Relaxed crystal structures

NaMg4P3 (R-3m), relaxed in r2SCAN:
{"group": "R-3m", "cell": {"a": 4.25, "c": 32.647}, "sites": [["Na", "3a", 0, 0, 0], ["Mg", "6c", 0, 0, 0.1997], ["Mg", "6c", 0, 0, 0.4044], ["P", "3b", 0, 0, 0.5], ["P", "6c", 0, 0, 0.2755]]}
